Relaxed structures from a DFT study of the aqueous cleavage of the Y-O bond of Y(OH)2(H2O)-OSi(OH)3 (a cluster model of a silicate of Y) by F⁻; 3 further explicit waters

They can include metastable forms and fragments. Learned potentials proposed many of the starting structures.

The reactants' complex (1 F, 13 H, 10 O, 1 Si and 1 Y atoms, charge -1, singlet), relaxed in B3LYP-D4 in a continuum of water:
26
pbc="F F F"
O 1.507 -0.381 -2.776
Si 0.408 0.792 -2.395
O 1.169 2.155 -1.86
O -0.178 1.174 -3.903
O -0.701 0.282 -1.365
Y -1.118 -0.458 0.652
O -0.32 -2.515 0.357
O -3.224 -0.731 0.608
O 1.222 -0.049 1.252
F 1.294 2.482 0.706
O 2.019 -1.956 -0.61
O -1.128 1.904 1.258
O -1.172 -0.741 3.085
H 1.74 -0.997 -2.039
H 1.22 2.293 -0.872
H -0.742 1.959 -3.954
H -0.852 -3.181 -0.099
H -4.176 -0.847 0.672
H 1.41 0.909 1.044
H 1.774 -0.595 0.653
H 1.124 -2.308 -0.275
H 2.647 -2.692 -0.573
H -0.199 2.253 1.084
H -1.33 2.12 2.18
H -1.968 -0.463 3.565
H -0.424 -0.407 3.605

The products' complex (1 F, 13 H, 10 O, 1 Si and 1 Y atoms, charge -1, singlet), relaxed in B3LYP-D4 in a continuum of water:
26
pbc="F F F"
O -2.347 1.289 -0.067
Si -2.332 -0.291 0.422
O -3.965 -0.615 0.446
O -1.848 -0.415 1.993
O -1.49 -1.239 -0.552
Y 2.041 -0.504 0.793
O 0.725 -0.332 2.548
O 1.97 1.646 0.332
O 2.273 -0.747 -1.595
F 3.938 -0.964 1.56
O -0.049 2.257 -1.192
O 0.616 -2.309 0.28
O -0.13 -0.166 -2.539
H -1.519 1.656 -0.462
H -4.221 -1.483 0.786
H -0.859 -0.383 2.194
H 0.873 0.388 3.177
H 1.986 2.257 1.082
H 1.385 -0.556 -2.033
H 2.905 -0.14 -2.01
H 0.004 3.186 -1.459
H 0.756 2.075 -0.596
H -0.301 -1.912 -0.051
H 0.406 -2.881 1.034
H -0.119 0.778 -2.267
H -0.696 -0.595 -1.824

An intermediate (1 F, 13 H, 10 O, 1 Si and 1 Y atoms, charge -1, singlet), relaxed in B3LYP-D4 in a continuum of water:
26
pbc="F F F"
O -3.485 0.822 -0.23
Si -1.949 0.933 0.375
O -2.181 0.818 2.005
O -1.368 2.424 -0.046
O -0.918 -0.195 -0.118
Y 1.234 -0.258 0.685
O 0.254 -0.014 2.66
O 1.263 1.915 0.066
O 1.915 -0.758 -1.623
F 3.26 -0.407 1.358
O -1.465 -2.755 -0.327
O 1.016 -2.68 0.695
O 1.561 1.751 -2.542
H -3.6 1.026 -1.169
H -1.318 0.518 2.427
H -0.367 2.406 -0.031
H 0.72 0.294 3.448
H 1.853 2.543 0.504
H 1.403 -1.446 -2.075
H 1.777 0.078 -2.145
H -1.369 -1.754 -0.255
H -2.143 -2.996 0.322
H 1.658 -3.204 0.192
H 0.12 -2.902 0.322
H 1.433 1.924 -1.555
H 0.694 1.915 -2.944

An intermediate (1 F, 13 H, 10 O, 1 Si and 1 Y atoms, charge -1, singlet), relaxed in B3LYP-D4 in a continuum of water:
26
pbc="F F F"
O -3.188 -1.166 0.429
Si -1.997 -0.245 -0.259
O -1.967 -0.75 -1.825
O -2.13 1.32 -0.016
O -0.502 -0.679 0.376
Y 1.594 0.219 -0.613
O 0.156 2.167 -0.94
O 0.602 -0.595 -2.427
O 2.518 -1.596 0.223
F 3.251 1.231 -1.446
O 0.476 -3.152 0.703
O 1.595 1.323 1.539
O -0.896 2.066 2.213
H -3.536 -0.858 1.278
H -1.023 -0.717 -2.186
H -0.786 1.951 -0.622
H 0.07 2.408 -1.874
H 0.797 -0.196 -3.287
H 1.345 -2.673 0.5
H -0.301 -1.647 0.498
H 0.31 -3.721 -0.063
H 3.389 -1.953 0.004
H 1.95 0.797 2.272
H 0.687 1.624 1.833
H -1.424 1.814 1.394
H -0.993 3.026 2.297

A reactant or product on its own (7 H, 7 O, 1 Si and 1 Y atoms, singlet), relaxed in B3LYP-D4 in a continuum of water:
16
pbc="F F F"
O -0.874 2.195 -2.279
Si -0.771 1.731 -0.69
O -1.971 2.596 0.047
O 0.621 2.29 -0.016
O -0.886 0.142 -0.515
Y 0.394 -1.366 0.345
O 1.847 0.118 0.954
O 1.223 -2.651 -1.124
O -0.563 -2.593 2.127
H -0.353 1.686 -2.916
H -2.862 2.522 -0.324
H 1.253 -2.605 -2.089
H 2.797 0.045 0.791
H 1.184 1.559 0.376
H -0.768 -2.172 2.978
H -0.272 -3.496 2.335
